Relaxed structures: Pnma MoO3(100) on P63mc MgTe(11-20)

4 cells of MoO3(100) on 1 of MgTe(11-20), with [010] along [0001]; the film is strained by +1.1% and +0.9% in the plane and −0.8% along its normal. The learned potential PET-MAD placed the film on the substrate, for up to three pairs of terminations. DFT then relaxed up to 6 Å on each side of the interface, with the rest of the substrate held and the rest of the film rigid, and the same atoms of each slab alone.

The interface (16 Mg, 24 Mo, 72 O and 16 Te atoms), relaxed in r2SCAN+rVV10:
128
Lattice="7.4361 0 0 0 7.8884 0 0 0 51.2" pbc="T T F"
Te 4.574 1.471 6.758
Te 0.86 6.427 6.761
Mg 7.114 0.871 7.479
Mg 3.399 7.025 7.481
Mg 3.771 2.609 9.144
Mg 0.056 5.284 9.141
Te 0.951 2.617 9.215
Te 4.671 5.275 9.212
Mg 0.02 1.315 11.491
Te 4.665 1.315 11.491
Te 0.947 6.574 11.491
Mg 3.738 6.574 11.491
Te 0.947 2.63 13.768
Mg 3.738 2.63 13.768
Mg 0.02 5.259 13.768
Te 4.665 5.259 13.768
Mg 0.02 1.315 16.045
Te 4.665 1.315 16.045
Te 0.947 6.574 16.045
Mg 3.738 6.574 16.045
Te 0.987 2.687 18.261
Te 4.7 5.238 18.29
Mg 3.778 2.608 18.357
Mg 0.054 5.311 18.371
Mg 0.051 1.423 20.54
Te 4.713 1.251 20.626
Mg 3.786 6.512 20.579
Te 1.004 6.698 20.62
Te 1.057 2.875 22.637
Mg 3.783 2.644 22.834
Te 4.776 5.174 22.753
Mg 0.061 5.413 22.892
O 7.269 6.172 24.745
O 3.528 2.133 24.766
O 6.687 2.094 24.804
O 2.912 6.183 24.801
Mo 6.942 2.384 26.445
Mo 6.984 6.33 26.441
Mo 3.215 6.354 26.449
Mo 3.27 2.377 26.453
O 6.974 4.128 26.53
O 3.282 0.194 26.645
O 6.935 0.162 26.638
O 3.233 4.108 26.565
O 1.402 2.076 26.84
O 5.118 6.01 26.814
O 5.098 2.122 27.044
O 1.373 6.05 27.037
O 6.975 2.04 28.716
O 3.234 2.062 28.703
O 3.252 5.973 28.717
O 6.948 5.991 28.692
O 5.096 0.019 29.048
O 1.374 3.961 29.048
O 1.394 0.024 29.062
O 5.113 3.969 29.065
Mo 1.386 1.758 29.258
Mo 5.105 1.754 29.251
Mo 1.382 5.696 29.251
Mo 5.101 5.704 29.257
O 1.383 1.943 30.914
O 5.101 1.943 30.914
O 1.383 5.888 30.914
O 5.101 5.888 30.914
O 3.253 3.934 31.493
O 6.971 3.934 31.493
O 3.253 7.879 31.493
O 6.971 7.879 31.493
Mo 3.251 3.764 33.159
Mo 6.969 3.764 33.159
Mo 3.251 7.708 33.159
Mo 6.969 7.708 33.159
O 3.251 2.042 33.375
O 6.969 2.042 33.375
O 3.251 5.987 33.375
O 6.969 5.987 33.375
O 1.393 0.129 33.676
O 5.111 0.129 33.676
O 1.393 4.073 33.676
O 5.111 4.073 33.676
O 3.246 0.129 35.481
O 6.964 0.129 35.481
O 3.246 4.074 35.481
O 6.964 4.074 35.481
O 1.389 2.163 35.786
O 5.106 2.163 35.786
O 1.389 6.107 35.786
O 5.106 6.107 35.786
Mo 1.389 0.441 35.999
Mo 5.107 0.441 35.999
Mo 1.389 4.385 35.999
Mo 5.107 4.385 35.999
O 1.386 0.264 37.666
O 5.104 0.264 37.666
O 1.386 4.208 37.666
O 5.104 4.208 37.666
O 3.257 2.246 38.248
O 6.975 2.246 38.248
O 3.257 6.191 38.248
O 6.975 6.191 38.248
Mo 3.253 2.421 39.912
Mo 6.972 2.421 39.912
Mo 3.253 6.366 39.912
Mo 6.972 6.366 39.912
O 3.249 0.203 40.123
O 6.967 0.203 40.123
O 3.249 4.147 40.123
O 6.967 4.147 40.123
O 1.391 2.115 40.424
O 5.109 2.115 40.424
O 1.391 6.059 40.424
O 5.109 6.059 40.424
O 3.249 2.101 42.243
O 6.967 2.101 42.243
O 3.249 6.045 42.243
O 6.967 6.045 42.243
O 1.392 0.065 42.568
O 5.11 0.065 42.568
O 1.392 4.009 42.568
O 5.11 4.009 42.568
Mo 1.389 1.797 42.767
Mo 5.107 1.797 42.767
Mo 1.389 5.741 42.767
Mo 5.107 5.741 42.767
O 1.389 1.993 44.422
O 5.106 1.993 44.422
O 1.389 5.937 44.422
O 5.106 5.937 44.422

The strained slab of Pnma MoO3(100) alone (24 Mo and 72 O atoms), relaxed in r2SCAN+rVV10:
96
Lattice="7.4361 0 0 0 7.8884 0 0 0 33.6" pbc="T T F"
O 3.254 2.22 7.034
O 6.972 2.218 7.034
O 3.253 6.162 7.034
O 6.972 6.161 7.034
Mo 3.254 2.409 8.69
Mo 6.972 2.409 8.689
Mo 3.254 6.354 8.689
Mo 6.972 6.354 8.69
O 3.254 0.197 8.883
O 6.972 0.197 8.885
O 3.253 4.141 8.883
O 6.974 4.141 8.883
O 1.395 2.108 9.206
O 5.114 2.107 9.206
O 1.395 6.051 9.205
O 5.113 6.052 9.207
O 3.256 2.07 11.013
O 6.975 2.067 11.012
O 3.257 6.012 11.012
O 6.975 6.014 11.012
O 1.395 0.033 11.323
O 5.117 0.034 11.323
O 1.4 3.977 11.322
O 5.116 3.978 11.324
Mo 1.398 1.76 11.527
Mo 5.116 1.761 11.527
Mo 1.399 5.704 11.526
Mo 5.117 5.705 11.527
O 1.396 1.952 13.186
O 5.114 1.952 13.186
O 1.396 5.896 13.186
O 5.114 5.896 13.186
O 3.267 3.943 13.765
O 6.985 3.943 13.765
O 3.267 7.887 13.765
O 6.985 7.887 13.765
Mo 3.265 3.773 15.431
Mo 6.983 3.773 15.431
Mo 3.265 7.717 15.431
Mo 6.983 7.717 15.431
O 3.265 2.051 15.648
O 6.983 2.051 15.648
O 3.265 5.995 15.648
O 6.983 5.995 15.648
O 1.407 0.137 15.949
O 5.125 0.137 15.949
O 1.407 4.082 15.949
O 5.125 4.082 15.949
O 3.26 0.138 17.754
O 6.978 0.138 17.754
O 3.26 4.082 17.754
O 6.978 4.082 17.754
O 1.402 2.172 18.058
O 5.12 2.172 18.058
O 1.402 6.116 18.058
O 5.12 6.116 18.058
Mo 1.403 0.449 18.271
Mo 5.121 0.449 18.271
Mo 1.403 4.394 18.271
Mo 5.121 4.394 18.271
O 1.4 0.273 19.938
O 5.118 0.273 19.938
O 1.4 4.217 19.938
O 5.118 4.217 19.938
O 3.271 2.255 20.52
O 6.989 2.255 20.52
O 3.271 6.199 20.52
O 6.989 6.199 20.52
Mo 3.267 2.43 22.184
Mo 6.985 2.43 22.184
Mo 3.267 6.374 22.184
Mo 6.985 6.374 22.184
O 3.263 0.211 22.395
O 6.981 0.211 22.395
O 3.263 4.156 22.395
O 6.981 4.156 22.395
O 1.404 2.123 22.696
O 5.122 2.123 22.696
O 1.404 6.067 22.696
O 5.122 6.067 22.696
O 3.263 2.11 24.515
O 6.981 2.11 24.515
O 3.263 6.054 24.515
O 6.981 6.054 24.515
O 1.406 0.074 24.84
O 5.123 0.074 24.84
O 1.406 4.018 24.84
O 5.123 4.018 24.84
Mo 1.403 1.805 25.04
Mo 5.121 1.805 25.04
Mo 1.403 5.75 25.04
Mo 5.121 5.75 25.04
O 1.402 2.001 26.694
O 5.12 2.001 26.694
O 1.402 5.945 26.694
O 5.12 5.945 26.694
